Relaxed structures: C2/m HgCdO2(100) on Fm-3m PbF2(111)

2 cells of HgCdO2(100) on 3 of PbF2(111), with [01-1] along [1-21]; the film is strained by +4.2% and −3.3% in the plane and +0.7% along its normal. The learned potential PET-MAD placed the film on the substrate, for up to three pairs of terminations. DFT then relaxed up to 6 Å on each side of the interface, with the rest of the substrate held and the rest of the film rigid, and the same atoms of each slab alone.

The interface (16 Cd, 36 F, 16 Hg, 32 O and 18 Pb atoms), relaxed in r2SCAN+rVV10:
118
Lattice="0 7.2183 0 -6.2512 -3.6092 0 0 0 56" pbc="T T F"
F -4.169 0.006 7.042
F -0.001 0.006 7.042
F -2.085 3.616 7.042
Pb -4.174 -2.401 7.705
Pb -2.09 1.208 7.705
Pb -0.007 4.817 7.705
F -2.085 -1.197 8.631
F -4.168 2.412 8.631
F -0.001 2.412 8.631
F -4.166 -2.403 10.166
F -6.25 1.206 10.166
F -2.082 1.206 10.166
Pb -2.087 -1.2 11.092
Pb -4.171 2.409 11.092
Pb -0.003 2.409 11.092
F -4.168 0 11.962
F 0 0 11.962
F -2.084 3.609 11.962
F -2.084 -1.203 13.663
F -4.168 2.406 13.663
F 0 2.406 13.663
Pb -4.168 0 14.514
Pb 0 0 14.514
Pb -2.084 3.609 14.514
F -4.168 -2.406 15.365
F -2.084 1.203 15.365
F 0 4.812 15.365
F -4.168 0 17.066
F 0 0 17.066
F -2.084 3.609 17.066
Pb -4.168 -2.406 17.917
Pb -2.084 1.203 17.917
Pb 0 4.812 17.917
F -2.084 -1.203 18.767
F -4.168 2.406 18.767
F 0 2.406 18.767
F -4.168 -2.406 20.469
F -2.084 1.203 20.469
F 0 4.812 20.469
Pb -0.043 2.377 21.348
Pb -4.171 2.454 21.298
Pb -2.039 5.988 21.312
F -6.243 -3.605 22.18
F -4.136 0 22.245
F -2.113 3.6 22.155
F -6.193 -1.125 23.824
F -4.319 2.377 23.887
F -2.052 5.933 23.857
Pb -4.172 -0.048 24.573
Pb -2.103 3.707 24.836
Pb -6.136 3.478 24.854
F -4.269 -2.378 25.204
F -6.171 0.98 25.535
F -2.273 1.461 26.159
O -2.235 4.668 27.139
O -5.391 3.021 27.201
Hg -3.188 -0.945 27.826
Cd -3.193 2.692 27.906
Cd -0.082 4.645 27.904
Hg -0.016 1.008 27.995
O -4.137 0.659 28.536
O -0.945 2.62 28.646
O -3.561 3.357 30.058
O -0.416 5.213 30.078
Hg -4.463 -2.264 30.796
Hg -1.336 -0.424 30.81
Cd -4.463 1.339 30.756
Cd -1.338 3.188 30.784
O -5.366 -0.66 31.529
O -2.271 1.164 31.521
O -4.911 2.02 32.903
O -1.786 3.824 32.903
Cd -5.737 0.004 33.674
Cd -2.611 1.809 33.674
Hg -5.734 3.612 33.676
Hg -2.608 5.416 33.676
O -3.433 -0.207 34.443
O -0.307 1.598 34.443
O -6.111 0.488 35.837
O -2.985 2.292 35.837
Cd -3.811 0.277 36.608
Cd -0.685 2.082 36.608
Hg -3.808 3.885 36.609
Hg -0.682 5.689 36.609
O -4.633 -1.739 37.377
O -1.507 0.066 37.377
O -4.184 0.761 38.77
O -1.059 2.565 38.77
Cd -5.01 -1.254 39.541
Cd -1.885 0.55 39.541
Hg -5.007 2.353 39.543
Hg -1.881 4.158 39.543
O -5.832 -3.27 40.31
O -2.706 -1.466 40.31
O -5.384 -0.771 41.704
O -2.258 1.034 41.704
Cd -6.21 -2.786 42.475
Cd -3.084 -0.982 42.475
Hg -6.206 0.821 42.477
Hg -3.081 2.626 42.477
O -3.906 4.221 43.244
O -0.78 6.026 43.244
O -3.41 -0.376 44.656
O -0.284 1.428 44.656
Hg -4.331 1.225 45.322
Hg -1.206 3.03 45.322
Cd -4.333 -2.376 45.405
Cd -1.208 -0.572 45.405
O -5.244 2.819 46.009
O -2.118 4.624 46.009
O -4.626 -1.872 47.679
O -1.5 -0.068 47.679
Cd -5.498 3.247 48.209
Cd -2.372 5.051 48.209
Hg -5.568 -0.245 48.289
Hg -2.443 1.559 48.289
O -3.372 3.174 48.9
O -0.246 4.979 48.9

The strained slab of C2/m HgCdO2(100) alone (16 Cd, 16 Hg and 32 O atoms), relaxed in r2SCAN+rVV10:
64
Lattice="0 7.2183 0 -6.2512 -3.6092 0 0 0 35.84" pbc="T T F"
O -5.407 2.987 7.084
O -2.282 4.792 7.083
Hg -3.209 -0.819 7.72
Hg -0.083 0.985 7.721
Cd -3.281 2.915 7.778
Cd -0.156 4.72 7.778
O -4.152 0.816 8.328
O -1.026 2.62 8.328
O -3.536 3.354 9.974
O -0.411 5.158 9.974
Cd -4.448 1.333 10.594
Cd -1.323 3.138 10.594
Hg -4.451 -2.271 10.675
Hg -1.325 -0.466 10.675
O -5.375 -0.664 11.348
O -2.249 1.141 11.348
O -4.877 1.967 12.75
O -1.752 3.772 12.75
Cd -5.703 -0.048 13.521
Cd -2.577 1.756 13.521
Hg -5.7 3.559 13.523
Hg -2.574 5.364 13.523
O -3.399 -0.26 14.29
O -0.274 1.545 14.29
O -6.077 0.435 15.683
O -2.951 2.24 15.683
Cd -3.777 0.224 16.455
Cd -0.651 2.029 16.455
Hg -3.774 3.832 16.456
Hg -0.648 5.637 16.456
O -4.598 -1.791 17.224
O -1.473 0.013 17.224
O -4.15 0.708 18.617
O -1.025 2.513 18.617
Cd -4.976 -1.307 19.388
Cd -1.851 0.497 19.388
Hg -4.973 2.3 19.39
Hg -1.847 4.105 19.39
O -5.798 -3.323 20.157
O -2.672 -1.518 20.157
O -5.35 -0.824 21.551
O -2.224 0.981 21.551
Cd -6.176 -2.839 22.322
Cd -3.05 -1.034 22.322
Hg -6.172 0.769 22.324
Hg -3.047 2.573 22.324
O -3.872 4.168 23.091
O -0.746 5.973 23.091
O -3.376 -0.429 24.503
O -0.25 1.375 24.503
Hg -4.297 1.172 25.169
Hg -1.172 2.977 25.169
Cd -4.299 -2.429 25.252
Cd -1.174 -0.624 25.252
O -5.21 2.766 25.856
O -2.084 4.571 25.856
O -4.592 -1.925 27.526
O -1.466 -0.12 27.526
Hg -5.534 -0.298 28.136
Hg -2.409 1.506 28.136
Cd -5.464 3.194 28.055
Cd -2.338 4.999 28.055
O -3.338 3.122 28.747
O -0.212 4.926 28.747
